Relaxed structures from a DFT study of MeOH adsorbed on amorphous InGaZnO4 with 6.9 OH per nm²

They can include metastable forms and reference structures, such as a clean host or a free molecule. Learned potentials proposed many of the starting structures, and made any amorphous part.

A slab (CGa12H18In12O56Zn12), relaxed in r2SCAN+rVV10 with the first 49 atoms held:
111
Lattice="10.829 0 0 0.3179 10.7511 0 0 0 29" pbc="T T F"
H 6.159 1.301 5.038
H 9.985 6.903 5
O 6.706 1.677 5.732
H 1.831 8.44 5.737
O 10.09 6.826 5.95
H 6.772 5.285 6.134
O 8.868 9.608 6.05
O 2.513 8.651 6.381
H 3.297 10.146 6.561
Zn 3.717 7.121 6.902
Zn 6.086 3.032 7.03
O 6.423 4.947 6.963
O 2.601 5.678 7.016
In 7.698 0.346 7.124
Zn 0.766 6.134 7.088
Ga 9.493 8.29 7.071
O 3.888 10.652 7.162
O 5.386 7.717 7.442
O 4.489 2.702 8.114
O 0.259 7.92 8.051
O 1.716 3.176 8.243
Zn 1.709 9.127 8.236
Ga 4.83 9.322 8.173
O 7.258 2.042 8.269
In 2.622 1.39 8.402
H 9.552 5.044 8.396
O 10.501 5.272 8.447
O 8.415 7.617 8.45
O 6.345 10.305 8.376
In 3.377 4.463 8.578
In 6.727 6.307 8.645
O 9.246 10.389 8.787
O 0.994 0.127 8.881
O 3.435 8.629 9.243
In 5.629 1.426 9.6
O 8.09 4.944 9.619
O 4.987 5.459 9.582
Ga 10.218 0.599 9.681
O 9.913 2.411 9.734
Zn 8.079 2.971 9.749
In 10.23 7.105 9.838
In 7.68 9.351 9.783
In 0.573 3.853 9.89
O 3.678 0.929 10.12
O 2.184 5.177 10.183
Zn 4.381 7.154 10.381
O 6.287 7.765 10.385
O 6.467 2.804 10.964
Zn 2.419 8.977 10.968
O 0.568 8.505 10.875
O 6.579 0.072 10.971
O 1.535 2.363 11.137
O 10.403 5.541 11.213
Zn 5.675 4.575 11.295
Ga 8.68 4.985 11.431
O 8.77 8.322 11.434
O 9.967 0.344 11.521
Ga 2.892 1.2 11.857
O 3.302 7.323 11.909
Ga 7.124 7.55 12.088
Ga 10.282 9.337 12.079
O 8.915 3.309 12.185
O 7.186 5.721 12.218
In 2.307 5.432 12.279
O 3.029 10.12 12.32
In 10.75 2.172 12.468
In 6.533 1.252 12.597
O 4.258 4.603 12.66
O 4.445 1.648 12.86
Zn 4.096 8.634 13.137
O 5.994 8.478 13.197
O 1.622 1.345 13.49
O 0.985 4.072 13.539
Ga 4.729 3.23 13.762
O 1.319 6.596 13.83
O 10.83 9.613 13.814
O 6.596 2.937 14.002
Ga 8.392 3.344 13.984
O 7.421 0.029 14.059
Zn 1.881 10.298 14.154
H 1.844 7.282 14.285
O 9.709 2.097 14.416
O 8.387 7.918 14.401
O 9.105 4.913 14.563
Ga 7.034 9.172 14.561
Zn 9.212 0.314 14.767
Ga 0.201 5.348 14.753
O 2.946 8.756 14.755
In 1.624 2.612 15.1
H 4.176 6.379 15.188
Zn 10.265 8.437 15.243
O 3.699 3.128 15.3
Ga 8.479 6.397 15.46
H 3.476 8.862 15.554
O 10.289 6.681 15.933
H 4.005 3.819 15.959
O 1.334 0.757 16.088
O 6.063 9.004 16.099
O 0.94 4.279 16.193
C 3.936 6.21 16.245
H 2.867 6.027 16.345
O 9.792 9.996 16.36
O 7.035 6.228 16.523
H 6.642 7.117 16.592
H 5.582 5.279 16.696
H 1.93 0.586 16.824
O 4.621 5.068 16.754
H 4.204 7.104 16.815
H 6.334 9.646 16.762
H 10.568 10.383 16.788
H 0.445 4.283 17.017

A slab (CGa12H18In12O56Zn12), relaxed in r2SCAN+rVV10 with the first 49 atoms held:
111
Lattice="10.829 0 0 0.3179 10.7511 0 0 0 29" pbc="T T F"
H 6.159 1.301 5.038
H 9.985 6.903 5
O 6.706 1.677 5.732
H 1.831 8.44 5.737
O 10.09 6.826 5.95
H 6.772 5.285 6.134
O 8.868 9.608 6.05
O 2.513 8.651 6.381
H 3.297 10.146 6.561
Zn 3.717 7.121 6.902
Zn 6.086 3.032 7.03
O 6.423 4.947 6.963
O 2.601 5.678 7.016
In 7.698 0.346 7.124
Zn 0.766 6.134 7.088
Ga 9.493 8.29 7.071
O 3.888 10.652 7.162
O 5.386 7.717 7.442
O 4.489 2.702 8.114
O 0.259 7.92 8.051
O 1.716 3.176 8.243
Zn 1.709 9.127 8.236
Ga 4.83 9.322 8.173
O 7.258 2.042 8.269
In 2.622 1.39 8.402
H 9.552 5.044 8.396
O 10.501 5.272 8.447
O 8.415 7.617 8.45
O 6.345 10.305 8.376
In 3.377 4.463 8.578
In 6.727 6.307 8.645
O 9.246 10.389 8.787
O 0.994 0.127 8.881
O 3.435 8.629 9.243
In 5.629 1.426 9.6
O 8.09 4.944 9.619
O 4.987 5.459 9.582
Ga 10.218 0.599 9.681
O 9.913 2.411 9.734
Zn 8.079 2.971 9.749
In 10.23 7.105 9.838
In 7.68 9.351 9.783
In 0.573 3.853 9.89
O 3.678 0.929 10.12
O 2.184 5.177 10.183
Zn 4.381 7.154 10.381
O 6.287 7.765 10.385
O 6.467 2.804 10.964
Zn 2.419 8.977 10.968
O 0.569 8.494 10.886
O 6.601 0.084 10.976
O 1.536 2.352 11.103
O 10.382 5.515 11.206
Zn 5.685 4.582 11.295
O 9.965 0.337 11.523
Ga 8.675 4.925 11.486
O 8.772 8.318 11.465
Ga 2.902 1.192 11.862
O 3.317 7.323 11.907
Ga 7.115 7.537 12.058
Ga 10.29 9.334 12.088
O 7.179 5.719 12.213
O 8.873 3.256 12.295
In 2.327 5.429 12.267
O 3.071 10.1 12.318
In 10.744 2.192 12.428
In 6.605 1.32 12.577
O 4.267 4.608 12.654
O 4.469 1.632 12.867
Zn 4.138 8.62 13.137
O 6.048 8.467 13.208
O 1.635 1.328 13.427
O 1.01 4.078 13.498
Ga 4.722 3.225 13.743
O 1.365 6.618 13.813
O 10.839 9.608 13.831
O 6.59 2.979 13.973
O 7.486 0.088 14.054
Ga 8.432 3.353 14.199
Zn 1.943 10.288 14.167
H 1.909 7.289 14.277
O 9.18 5.044 14.386
O 9.854 2.115 14.474
Ga 6.997 9.274 14.577
Zn 9.3 0.307 14.703
Ga 0.254 5.373 14.701
O 8.362 8.05 14.712
O 2.968 8.69 14.737
In 1.454 2.541 15.07
O 3.602 3.18 15.26
Zn 10.347 8.46 15.308
Ga 8.575 6.413 15.477
H 3.496 8.825 15.534
H 3.588 4.009 15.75
O 1.484 0.66 16.006
O 10.372 6.688 15.955
O 5.842 9.339 15.983
O 0.967 4.284 16.159
O 8.055 3.35 16.306
H 5.689 10.235 16.297
H 6.42 2.055 16.369
O 10.07 10.11 16.384
H 0.705 0.393 16.516
H 7.573 4.195 16.514
O 7.289 5.793 16.598
H 7.999 1.382 16.845
H 6.568 6.41 16.751
C 7.351 2.257 16.904
H 0.438 4.324 16.961
H 9.409 10.01 17.074
H 7.15 2.481 17.953

A slab (CGa12H18In12O56Zn12), relaxed in r2SCAN+rVV10 with the first 49 atoms held:
111
Lattice="10.829 0 0 0.3179 10.7511 0 0 0 29" pbc="T T F"
H 6.159 1.301 5.038
H 9.985 6.903 5
O 6.706 1.677 5.732
H 1.831 8.44 5.737
O 10.09 6.826 5.95
H 6.772 5.285 6.134
O 8.868 9.608 6.05
O 2.513 8.651 6.381
H 3.297 10.146 6.561
Zn 3.717 7.121 6.902
Zn 6.086 3.032 7.03
O 6.423 4.947 6.963
O 2.601 5.678 7.016
In 7.698 0.346 7.124
Zn 0.766 6.134 7.088
Ga 9.493 8.29 7.071
O 3.888 10.652 7.162
O 5.386 7.717 7.442
O 4.489 2.702 8.114
O 0.259 7.92 8.051
O 1.716 3.176 8.243
Zn 1.709 9.127 8.236
Ga 4.83 9.322 8.173
O 7.258 2.042 8.269
In 2.622 1.39 8.402
H 9.552 5.044 8.396
O 10.501 5.272 8.447
O 8.415 7.617 8.45
O 6.345 10.305 8.376
In 3.377 4.463 8.578
In 6.727 6.307 8.645
O 9.246 10.389 8.787
O 0.994 0.127 8.881
O 3.435 8.629 9.243
In 5.629 1.426 9.6
O 8.09 4.944 9.619
O 4.987 5.459 9.582
Ga 10.218 0.599 9.681
O 9.913 2.411 9.734
Zn 8.079 2.971 9.749
In 10.23 7.105 9.838
In 7.68 9.351 9.783
In 0.573 3.853 9.89
O 3.678 0.929 10.12
O 2.184 5.177 10.183
Zn 4.381 7.154 10.381
O 6.287 7.765 10.385
O 6.467 2.804 10.964
Zn 2.419 8.977 10.968
O 0.569 8.494 10.886
O 6.601 0.084 10.976
O 1.536 2.352 11.102
O 10.382 5.514 11.206
Zn 5.685 4.582 11.295
O 9.965 0.337 11.523
Ga 8.675 4.925 11.486
O 8.772 8.317 11.464
Ga 2.902 1.193 11.862
O 3.317 7.323 11.907
Ga 7.115 7.537 12.059
Ga 10.29 9.334 12.088
O 7.179 5.719 12.213
O 8.872 3.255 12.294
In 2.327 5.428 12.267
O 3.07 10.1 12.318
In 10.745 2.191 12.428
In 6.605 1.321 12.576
O 4.267 4.608 12.655
O 4.469 1.633 12.867
Zn 4.137 8.62 13.136
O 6.046 8.467 13.207
O 1.636 1.328 13.428
O 1.01 4.078 13.498
Ga 4.722 3.225 13.744
O 1.365 6.618 13.813
O 10.839 9.609 13.831
O 6.59 2.979 13.974
O 7.485 0.088 14.054
Ga 8.432 3.354 14.197
Zn 1.942 10.289 14.167
H 1.909 7.288 14.278
O 9.18 5.045 14.38
O 9.854 2.115 14.473
Ga 6.997 9.274 14.575
Zn 9.299 0.307 14.702
Ga 0.253 5.373 14.7
O 8.362 8.049 14.703
O 2.967 8.691 14.737
In 1.454 2.542 15.07
O 3.602 3.179 15.261
Zn 10.346 8.46 15.307
Ga 8.572 6.413 15.471
H 3.495 8.825 15.534
H 3.591 4.007 15.754
O 1.48 0.661 16.006
O 10.369 6.687 15.953
O 5.848 9.335 15.985
O 0.964 4.284 16.158
O 8.059 3.357 16.305
H 5.693 10.23 16.299
H 6.459 2.022 16.355
O 10.063 10.108 16.384
H 0.701 0.395 16.517
H 7.566 4.197 16.508
O 7.28 5.795 16.586
H 6.558 6.412 16.733
H 8.044 1.399 16.88
C 7.371 2.257 16.907
H 0.433 4.324 16.959
H 9.398 10.005 17.07
H 7.14 2.494 17.947

A slab (CGa12H18In12O56Zn12), relaxed in r2SCAN+rVV10 with the first 49 atoms held:
111
Lattice="10.829 0 0 0.3179 10.7511 0 0 0 29" pbc="T T F"
H 6.159 1.301 5.038
H 9.985 6.903 5
O 6.706 1.677 5.732
H 1.831 8.44 5.737
O 10.09 6.826 5.95
H 6.772 5.285 6.134
O 8.868 9.608 6.05
O 2.513 8.651 6.381
H 3.297 10.146 6.561
Zn 3.717 7.121 6.902
Zn 6.086 3.032 7.03
O 6.423 4.947 6.963
O 2.601 5.678 7.016
In 7.698 0.346 7.124
Zn 0.766 6.134 7.088
Ga 9.493 8.29 7.071
O 3.888 10.652 7.162
O 5.386 7.717 7.442
O 4.489 2.702 8.114
O 0.259 7.92 8.051
O 1.716 3.176 8.243
Zn 1.709 9.127 8.236
Ga 4.83 9.322 8.173
O 7.258 2.042 8.269
In 2.622 1.39 8.402
H 9.552 5.044 8.396
O 10.501 5.272 8.447
O 8.415 7.617 8.45
O 6.345 10.305 8.376
In 3.377 4.463 8.578
In 6.727 6.307 8.645
O 9.246 10.389 8.787
O 0.994 0.127 8.881
O 3.435 8.629 9.243
In 5.629 1.426 9.6
O 8.09 4.944 9.619
O 4.987 5.459 9.582
Ga 10.218 0.599 9.681
O 9.913 2.411 9.734
Zn 8.079 2.971 9.749
In 10.23 7.105 9.838
In 7.68 9.351 9.783
In 0.573 3.853 9.89
O 3.678 0.929 10.12
O 2.184 5.177 10.183
Zn 4.381 7.154 10.381
O 6.287 7.765 10.385
O 6.467 2.804 10.964
Zn 2.419 8.977 10.968
O 0.566 8.504 10.878
O 6.585 0.074 10.97
O 1.537 2.363 11.121
O 10.401 5.541 11.213
Zn 5.671 4.573 11.295
Ga 8.678 4.982 11.431
O 8.767 8.324 11.436
O 9.971 0.349 11.524
Ga 2.894 1.196 11.858
O 3.301 7.318 11.909
Ga 7.121 7.546 12.09
Ga 10.278 9.341 12.073
O 8.92 3.307 12.189
O 7.184 5.717 12.218
In 2.303 5.429 12.279
O 3.033 10.113 12.323
In 10.767 2.182 12.468
In 6.537 1.254 12.594
O 4.256 4.599 12.66
O 4.455 1.642 12.854
Zn 4.087 8.629 13.147
O 5.989 8.474 13.202
O 1.657 1.36 13.465
O 0.982 4.062 13.542
Ga 4.723 3.223 13.76
O 1.289 6.597 13.812
O 10.807 9.626 13.818
O 6.596 2.933 14.006
Ga 8.393 3.335 13.985
O 7.412 0.028 14.067
Zn 1.874 10.322 14.18
H 1.825 7.286 14.258
O 9.713 2.089 14.42
O 8.381 7.89 14.39
O 9.105 4.901 14.576
Ga 7.044 9.159 14.557
Zn 9.217 0.298 14.734
O 2.886 8.716 14.727
Ga 0.202 5.335 14.752
In 1.616 2.584 15.114
H 4.226 6.339 15.098
Zn 10.292 8.403 15.205
O 3.689 3.115 15.292
Ga 8.483 6.385 15.469
H 3.323 8.8 15.58
O 10.293 6.672 15.939
O 1.428 0.689 16.014
H 3.992 3.802 15.952
O 0.946 4.269 16.188
C 3.982 6.219 16.162
O 6.199 9.001 16.163
H 2.908 6.072 16.268
O 9.938 10.007 16.337
H 0.655 0.47 16.55
O 7.077 6.218 16.582
H 6.069 9.838 16.617
O 4.633 5.08 16.718
H 5.597 5.278 16.694
H 4.279 7.128 16.693
H 6.711 7.11 16.711
H 0.499 4.313 17.037
H 9.278 9.918 17.029

A slab (CGa12H18In12O56Zn12), relaxed in r2SCAN+rVV10 with the first 49 atoms held:
111
Lattice="10.829 0 0 0.3179 10.7511 0 0 0 29" pbc="T T F"
H 6.159 1.301 5.038
H 9.985 6.903 5
O 6.706 1.677 5.732
H 1.831 8.44 5.737
O 10.09 6.826 5.95
H 6.772 5.285 6.134
O 8.868 9.608 6.05
O 2.513 8.651 6.381
H 3.297 10.146 6.561
Zn 3.717 7.121 6.902
Zn 6.086 3.032 7.03
O 6.423 4.947 6.963
O 2.601 5.678 7.016
In 7.698 0.346 7.124
Zn 0.766 6.134 7.088
Ga 9.493 8.29 7.071
O 3.888 10.652 7.162
O 5.386 7.717 7.442
O 4.489 2.702 8.114
O 0.259 7.92 8.051
O 1.716 3.176 8.243
Zn 1.709 9.127 8.236
Ga 4.83 9.322 8.173
O 7.258 2.042 8.269
In 2.622 1.39 8.402
H 9.552 5.044 8.396
O 10.501 5.272 8.447
O 8.415 7.617 8.45
O 6.345 10.305 8.376
In 3.377 4.463 8.578
In 6.727 6.307 8.645
O 9.246 10.389 8.787
O 0.994 0.127 8.881
O 3.435 8.629 9.243
In 5.629 1.426 9.6
O 8.09 4.944 9.619
O 4.987 5.459 9.582
Ga 10.218 0.599 9.681
O 9.913 2.411 9.734
Zn 8.079 2.971 9.749
In 10.23 7.105 9.838
In 7.68 9.351 9.783
In 0.573 3.853 9.89
O 3.678 0.929 10.12
O 2.184 5.177 10.183
Zn 4.381 7.154 10.381
O 6.287 7.765 10.385
O 6.467 2.804 10.964
Zn 2.419 8.977 10.968
O 0.556 8.515 10.879
O 6.568 0.066 10.97
O 1.55 2.372 11.134
O 10.405 5.54 11.205
Zn 5.664 4.561 11.28
Ga 8.685 4.981 11.429
O 9.97 0.339 11.527
O 8.758 8.314 11.467
Ga 2.906 1.193 11.881
O 3.291 7.31 11.898
Ga 7.103 7.542 12.055
Ga 10.276 9.335 12.099
O 8.932 3.318 12.201
O 7.193 5.718 12.218
In 2.303 5.424 12.282
O 3.07 10.104 12.316
In 10.761 2.17 12.453
In 6.519 1.235 12.606
O 4.296 4.651 12.689
O 4.446 1.71 12.897
O 5.982 8.386 13.21
Zn 4.074 8.602 13.171
O 1.617 1.29 13.459
O 0.961 4.041 13.538
Ga 4.808 3.298 13.809
O 1.226 6.579 13.764
O 10.737 9.551 13.867
O 6.652 2.868 14.012
Ga 8.431 3.37 14.003
O 7.763 10.696 13.994
H 5.768 5.875 14.248
H 1.742 7.261 14.244
Zn 1.837 10.253 14.215
O 9.729 2.098 14.438
O 9.078 4.997 14.585
Ga 6.912 9.19 14.602
Zn 9.203 0.301 14.731
Ga 0.163 5.331 14.741
O 2.861 8.653 14.721
O 8.197 7.857 14.78
In 1.557 2.542 15.082
O 6.086 5.552 15.101
O 3.652 3.207 15.289
Zn 10.058 8.381 15.3
Ga 7.782 6.159 15.374
H 3.376 8.761 15.532
H 3.739 3.985 15.854
O 5.66 9.432 15.886
O 1.414 0.659 16.013
O 10.67 6.734 16.041
O 0.883 4.199 16.171
H 5.615 10.345 16.183
O 9.857 10.042 16.375
H 0.659 0.443 16.575
H 9.958 6.459 16.669
H 0.47 4.217 17.038
O 8.297 6.097 17.135
H 9.181 10.016 17.057
H 8.438 4.025 17.407
H 6.893 4.755 17.889
C 7.975 4.923 17.851
H 8.34 5.016 18.878
